Relaxed surfaces of Pt4AlSn3Te4 (P1)

Miller indices refer to the conventional cell with roughly a = 6.5 Å, b = 6.5 Å, c = 6.4 Å, alpha = 90.0°, beta = 90.0°, gamma = 90.0°. A slab's termination, or an adsorbate's site, needn't be the most stable one. Unless it was free, the lattice is the bulk crystal's, which may come from another functional.

A (010) slab (2 Al, 8 Pt, 6 Sn and 8 Te atoms), relaxed in RPBE with the first 12 atoms held:
24
Lattice="6.5728 0 0 0.0239 6.5856 0 0 0 25.7623" pbc="T T F"
Sn 4.193 0.955 10.311
Sn 0.904 2.534 10.345
Pt 3.355 3.411 11.1
Pt 0.042 0.117 11.221
Te 5.782 4.225 12.004
Te 2.552 5.872 12.028
Te 5.802 0.937 13.734
Te 2.545 2.629 13.748
Pt 6.519 3.455 14.549
Pt 3.36 0.014 14.553
Al 4.179 4.268 15.337
Sn 0.929 5.817 15.403
Te 5.367 0.929 7.063
Te 2.119 2.531 7.18
Pt 3.059 0.009 8.087
Pt 6.184 3.304 8.121
Al 3.811 4.211 8.695
Sn 0.584 5.758 8.694
Sn 4.005 0.994 17.002
Sn 0.697 2.61 17.03
Pt 3.201 3.538 17.542
Pt 6.46 0.107 17.703
Te 5.525 4.331 18.65
Te 2.291 5.859 18.668

A (010) slab (2 Al, 8 Pt, 6 Sn and 8 Te atoms), relaxed in RPBE with the first 12 atoms held:
24
Lattice="6.5728 0 0 0.0239 6.5856 0 0 0 25.7623" pbc="T T F"
Te 5.367 0.929 5.813
Te 2.119 2.531 5.93
Pt 3.059 0.009 6.837
Pt 6.184 3.304 6.871
Al 3.811 4.211 7.445
Sn 0.584 5.758 7.444
Sn 4.193 0.955 9.061
Sn 0.904 2.534 9.095
Pt 3.355 3.411 9.85
Pt 0.042 0.117 9.971
Te 5.782 4.225 10.754
Te 2.552 5.872 10.778
Te 5.834 0.927 12.531
Te 2.566 2.625 12.527
Pt 3.388 0.031 13.303
Pt 6.525 3.429 13.303
Al 4.244 4.297 14.056
Sn 1.019 5.749 14.11
Sn 4.055 0.989 15.757
Sn 0.742 2.579 15.78
Pt 3.245 3.532 16.266
Pt 6.512 0.075 16.417
Te 5.565 4.314 17.376
Te 2.33 5.842 17.395

A (010) slab with O added as an adsorbate (2 Al, 1 O, 8 Pt, 6 Sn and 8 Te atoms), relaxed in RPBE with the first 12 atoms held:
25
Lattice="6.5728 0 0 0.0239 6.5856 0 0 0 25.7623" pbc="T T F"
Te 2.291 5.859 5.844
Te 5.525 4.331 5.862
Pt 6.46 0.107 6.809
Pt 3.201 3.538 6.971
Sn 4.005 0.994 7.51
Sn 0.697 2.61 7.482
Sn 0.929 5.817 9.109
Al 4.179 4.268 9.176
Pt 3.36 0.014 9.96
Pt 6.519 3.455 9.963
Te 5.802 0.937 10.778
Te 2.545 2.629 10.764
Te 5.803 4.211 12.53
Te 2.552 5.885 12.52
Pt 0.025 0.087 13.303
Pt 3.369 3.447 13.46
Sn 0.985 2.466 14.118
Sn 4.249 1.018 14.19
Al 3.914 4.293 15.843
Sn 0.615 5.705 15.786
Pt 3.057 0.07 16.392
Pt 6.296 3.222 16.356
O 3.225 3.625 17.352
Te 5.378 0.819 17.458
Te 1.866 2.235 17.619

A (010) slab with O added as an adsorbate (2 Al, 1 O, 8 Pt, 6 Sn and 8 Te atoms), relaxed in RPBE with the first 12 atoms held:
25
Lattice="6.5728 0 0 0.0239 6.5856 0 0 0 25.7623" pbc="T T F"
Te 2.291 5.859 5.844
Te 5.525 4.331 5.862
Pt 6.46 0.107 6.809
Pt 3.201 3.538 6.971
Sn 4.005 0.994 7.51
Sn 0.697 2.61 7.482
Sn 0.929 5.817 9.109
Al 4.179 4.268 9.176
Pt 3.36 0.014 9.96
Pt 6.519 3.455 9.963
Te 5.802 0.937 10.778
Te 2.545 2.629 10.764
Te 5.818 4.248 12.542
Te 2.546 5.865 12.492
Pt 0.068 0.163 13.366
Pt 3.384 3.391 13.382
Sn 4.231 0.931 14.155
Sn 0.989 2.584 14.247
O 3.746 5.892 15.605
Al 4.058 4.157 15.713
Sn 0.599 6.19 15.986
Pt 6.443 3.649 16.502
Pt 2.933 0.925 16.671
Te 5.427 1.443 17.601
Te 2.314 3.222 17.674

A (010) slab with CO added as an adsorbate (2 Al, 1 C, 1 O, 8 Pt, 6 Sn and 8 Te atoms), relaxed in RPBE with the first 12 atoms held:
26
Lattice="6.5728 0 0 0.0239 6.5856 0 0 0 25.7623" pbc="T T F"
Te 2.291 5.859 5.844
Te 5.525 4.331 5.862
Pt 6.46 0.107 6.809
Pt 3.201 3.538 6.971
Sn 4.005 0.994 7.51
Sn 0.697 2.61 7.482
Sn 0.929 5.817 9.109
Al 4.179 4.268 9.176
Pt 3.36 0.014 9.96
Pt 6.519 3.455 9.963
Te 5.802 0.937 10.778
Te 2.545 2.629 10.764
Te 5.799 4.239 12.525
Te 2.557 5.877 12.505
Pt 0.021 0.121 13.31
Pt 3.372 3.415 13.378
Sn 0.971 2.504 14.105
Sn 4.186 0.95 14.295
Al 3.999 4.167 15.774
Sn 0.68 5.796 15.794
Pt 6.346 3.331 16.367
Pt 3.243 6.512 16.656
Te 2.278 2.535 17.233
Te 5.636 0.988 17.518
C 2.849 5.837 18.423
O 2.664 5.537 19.522

A (010) slab with CO added as an adsorbate (2 Al, 1 C, 1 O, 8 Pt, 6 Sn and 8 Te atoms), relaxed in RPBE with the first 12 atoms held:
26
Lattice="6.5728 0 0 0.0239 6.5856 0 0 0 25.7623" pbc="T T F"
Te 5.367 0.929 5.813
Te 2.119 2.531 5.93
Pt 3.059 0.009 6.837
Pt 6.184 3.304 6.871
Al 3.811 4.211 7.445
Sn 0.584 5.758 7.444
Sn 4.193 0.955 9.061
Sn 0.904 2.534 9.095
Pt 3.355 3.411 9.85
Pt 0.042 0.117 9.971
Te 5.782 4.225 10.754
Te 2.552 5.872 10.778
Te 5.82 0.943 12.51
Te 2.56 2.607 12.505
Pt 3.363 0.004 13.293
Pt 6.542 3.454 13.283
Al 4.239 4.287 14.015
Sn 0.932 5.824 14.219
Sn 4.119 0.947 15.711
Sn 0.857 2.632 15.719
Pt 3.355 3.499 16.241
Pt 0.042 0.175 16.66
Te 5.674 4.258 17.345
Te 2.54 5.795 17.453
C 6.248 0.833 18.449
O 6.065 1.126 19.55
